Relaxed structures: La(111) on CaO(001) (rock salt structure)

The metal film is strained to fit the substrate, and the learned potential PET-MAD placed it. DFT then relaxed the substrate's upper half and the film's two nearest planes, with the rest of the film rigid.

The interface (40 Ca, 36 La and 40 O atoms), relaxed in r2SCAN+rVV10:
116
Lattice="-6.7596 0 0 -3.3798 -16.8989 0 0 0 29.8369" pbc="T T F"
Ca -8.45 -15.21 5.5
Ca -5.07 -15.21 5.5
O -6.76 -13.52 5.522
O -3.38 -13.52 5.522
Ca -8.45 -11.83 5.5
Ca -5.07 -11.83 5.5
O -6.76 -10.14 5.522
O -3.38 -10.14 5.522
Ca -5.07 -8.45 5.5
Ca -1.69 -8.45 5.5
O -6.76 -6.76 5.522
O -3.38 -6.76 5.522
Ca -5.07 -5.07 5.5
Ca -1.69 -5.07 5.5
O -6.76 -3.381 5.522
O -3.38 -3.381 5.522
Ca -5.07 -1.69 5.5
Ca -1.69 -1.69 5.5
O -3.38 -0.001 5.522
O 0 -0.001 5.522
O -8.45 -15.209 7.859
O -5.07 -15.209 7.859
Ca -6.76 -13.519 7.859
Ca -3.38 -13.519 7.859
O -8.45 -11.829 7.859
O -5.07 -11.829 7.859
Ca -6.76 -10.139 7.859
Ca -3.38 -10.139 7.859
O -5.07 -8.45 7.859
O -1.69 -8.45 7.859
Ca -6.76 -6.76 7.859
Ca -3.38 -6.76 7.859
O -5.07 -5.07 7.859
O -1.69 -5.07 7.859
Ca -6.76 -3.38 7.859
Ca -3.38 -3.38 7.859
O -5.07 -1.69 7.859
O -1.69 -1.69 7.859
Ca -3.38 0 7.859
Ca 0 0 7.859
Ca -8.441 -11.826 10.245
Ca -5.072 -11.832 10.249
O -3.395 -10.139 10.231
Ca -8.444 -8.448 10.199
Ca -5.069 -8.45 10.213
O -6.741 -6.751 10.245
O -3.394 -6.747 10.243
O -10.136 -16.897 10.29
Ca -8.443 -15.2 10.27
Ca -5.073 -15.206 10.278
O -6.759 -13.516 10.291
O -3.376 -13.517 10.277
O -6.739 -10.136 10.253
Ca -5.067 -5.058 10.252
Ca -1.69 -5.065 10.254
O -6.764 -3.379 10.289
O -3.372 -3.381 10.306
Ca -5.063 -1.687 10.279
Ca -1.693 -1.69 10.282
O -3.379 0.001 10.303
O -1.692 -8.437 12.462
Ca -10.129 -16.883 12.646
Ca -3.373 -13.476 12.63
O -8.439 -11.752 12.633
Ca -6.779 -10.106 12.609
Ca -3.352 -10.106 12.55
Ca -6.769 -6.805 12.575
Ca -3.367 -6.779 12.565
Ca -6.753 -3.408 12.647
Ca -6.766 -16.887 12.685
O -8.446 -15.151 12.72
O -5.066 -15.218 12.697
Ca -6.761 -13.471 12.683
O -5.058 -11.809 12.662
O -5.051 -8.443 12.717
O -5.077 -5.076 12.67
O -1.687 -5.146 12.706
Ca -3.388 -3.404 12.709
O -5.06 -1.671 12.699
O -1.678 -1.73 12.733
La -4.954 -8.425 15.298
La -5.027 -15.402 15.437
La -4.913 -11.827 15.359
La -1.699 -5.874 15.416
La -5.275 -5.083 15.405
La -1.536 -1.932 15.396
La -8.62 -14.802 15.467
La -8.62 -11.006 15.5
La -5.202 -1.418 15.499
La -6.661 -8.582 18.074
La -3.235 -3.246 18.145
La -6.579 -12.515 18.207
La -6.589 -16.388 18.268
La -3.105 -13.995 18.323
La -3.201 -10.248 18.347
La -6.503 -4.675 18.288
La -6.458 -0.84 18.335
La -3.352 -6.897 18.441
La -8.914 -16.096 21.312
La -5.535 -14.218 21.312
La -8.914 -12.34 21.312
La -5.535 -10.463 21.312
La -2.155 -8.585 21.312
La -5.535 -6.707 21.312
La -2.155 -4.83 21.312
La -5.535 -2.952 21.312
La -2.155 -1.074 21.312
La -4.408 -16.096 24.332
La -7.788 -14.218 24.332
La -4.408 -12.34 24.332
La -7.788 -10.463 24.332
La -4.408 -8.585 24.332
La -7.788 -6.707 24.332
La -4.408 -4.83 24.332
La -1.028 -2.952 24.332
La -4.408 -1.074 24.332

The strained film alone (36 La atoms), relaxed in r2SCAN+rVV10:
36
Lattice="-6.7596 0 0 -3.3798 -16.8989 0 0 0 29.8369" pbc="T T F"
La -4.534 -16.048 15.332
La -7.87 -10.374 15.347
La -7.946 -14.183 15.384
La -4.497 -12.362 15.374
La -4.574 -8.521 15.389
La -7.88 -6.745 15.366
La -4.544 -4.775 15.391
La -1.15 -2.972 15.387
La -4.488 -1.015 15.378
La -6.721 -16.074 18.222
La -3.363 -14.187 18.206
La -6.714 -12.32 18.201
La -3.383 -10.445 18.192
La -6.719 -8.557 18.243
La -3.352 -6.684 18.225
La -6.695 -4.835 18.245
La -3.335 -2.922 18.239
La -6.707 -1.076 18.218
La -8.914 -16.096 21.312
La -5.535 -14.218 21.312
La -8.914 -12.34 21.312
La -5.535 -10.463 21.312
La -2.155 -8.585 21.312
La -5.535 -6.707 21.312
La -2.155 -4.83 21.312
La -5.535 -2.952 21.312
La -2.155 -1.074 21.312
La -4.408 -16.096 24.332
La -7.788 -14.218 24.332
La -4.408 -12.34 24.332
La -7.788 -10.463 24.332
La -4.408 -8.585 24.332
La -7.788 -6.707 24.332
La -4.408 -4.83 24.332
La -1.028 -2.952 24.332
La -4.408 -1.074 24.332

The substrate's slab alone (40 Ca and 40 O atoms), relaxed in r2SCAN+rVV10:
80
Lattice="-6.7596 0 0 -3.3798 -16.8989 0 0 0 29.8369" pbc="T T F"
Ca -8.45 -15.21 5.5
Ca -5.07 -15.21 5.5
O -6.76 -13.52 5.522
O -3.38 -13.52 5.522
Ca -8.45 -11.83 5.5
Ca -5.07 -11.83 5.5
O -6.76 -10.14 5.522
O -3.38 -10.14 5.522
Ca -5.07 -8.45 5.5
Ca -1.69 -8.45 5.5
O -6.76 -6.76 5.522
O -3.38 -6.76 5.522
Ca -5.07 -5.07 5.5
Ca -1.69 -5.07 5.5
O -6.76 -3.381 5.522
O -3.38 -3.381 5.522
Ca -5.07 -1.69 5.5
Ca -1.69 -1.69 5.5
O -3.38 -0.001 5.522
O 0 -0.001 5.522
O -8.45 -15.209 7.859
O -5.07 -15.209 7.859
Ca -6.76 -13.519 7.859
Ca -3.38 -13.519 7.859
O -8.45 -11.829 7.859
O -5.07 -11.829 7.859
Ca -6.76 -10.139 7.859
Ca -3.38 -10.139 7.859
O -5.07 -8.45 7.859
O -1.69 -8.45 7.859
Ca -6.76 -6.76 7.859
Ca -3.38 -6.76 7.859
O -5.07 -5.07 7.859
O -1.69 -5.07 7.859
Ca -6.76 -3.38 7.859
Ca -3.38 -3.38 7.859
O -5.07 -1.69 7.859
O -1.69 -1.69 7.859
Ca -3.38 0 7.859
Ca 0 0 7.859
Ca -8.45 -15.209 10.256
Ca -5.07 -15.209 10.256
O -6.76 -13.519 10.268
O -3.38 -13.519 10.268
Ca -8.45 -11.829 10.256
Ca -5.07 -11.829 10.256
O -6.76 -10.14 10.268
O -3.38 -10.14 10.268
Ca -5.07 -8.45 10.256
Ca -1.69 -8.45 10.256
O -6.76 -6.76 10.268
O -3.38 -6.76 10.268
Ca -5.07 -5.07 10.256
Ca -1.69 -5.07 10.256
O -6.76 -3.38 10.268
O -3.38 -3.38 10.268
Ca -5.07 -1.69 10.256
Ca -1.69 -1.69 10.256
O -3.38 0 10.268
O 0 0 10.268
O -8.45 -15.209 12.596
O -5.07 -15.209 12.596
Ca -6.76 -13.519 12.62
Ca -3.38 -13.519 12.62
O -8.45 -11.829 12.596
O -5.07 -11.829 12.596
Ca -6.76 -10.14 12.62
Ca -3.38 -10.14 12.62
O -5.07 -8.45 12.596
O -1.69 -8.45 12.596
Ca -6.76 -6.76 12.62
Ca -3.38 -6.76 12.62
O -5.07 -5.07 12.596
O -1.69 -5.07 12.596
Ca -6.76 -3.38 12.62
Ca -3.38 -3.38 12.62
O -5.07 -1.69 12.596
O -1.69 -1.69 12.596
Ca -3.38 0 12.62
Ca 0 0 12.62

The strained film alone (36 La atoms), relaxed in r2SCAN+rVV10:
36
Lattice="-6.7596 0 0 -3.3798 -16.8989 0 0 0 29.8369" pbc="T T F"
La -4.466 -15.858 14.893
La -7.846 -13.98 14.893
La -4.466 -12.102 14.893
La -7.846 -10.225 14.893
La -4.466 -8.347 14.893
La -7.846 -6.469 14.893
La -4.466 -4.592 14.893
La -1.086 -2.714 14.893
La -4.466 -0.836 14.893
La -6.61 -15.886 17.747
La -3.23 -14.008 17.747
La -6.609 -12.13 17.747
La -3.23 -10.253 17.747
La -6.609 -8.375 17.747
La -3.23 -6.497 17.747
La -6.61 -4.62 17.747
La -3.23 -2.742 17.747
La -6.61 -0.864 17.747
La -8.836 -15.872 20.802
La -5.457 -13.994 20.802
La -8.836 -12.117 20.802
La -5.457 -10.239 20.802
La -2.077 -8.361 20.802
La -5.457 -6.484 20.802
La -2.077 -4.606 20.802
La -5.457 -2.728 20.802
La -2.077 -0.851 20.802
La -4.33 -15.872 23.822
La -7.71 -13.994 23.822
La -4.33 -12.117 23.822
La -7.71 -10.239 23.822
La -4.33 -8.361 23.822
La -7.71 -6.484 23.822
La -4.33 -4.606 23.822
La -0.95 -2.728 23.822
La -4.33 -0.851 23.822
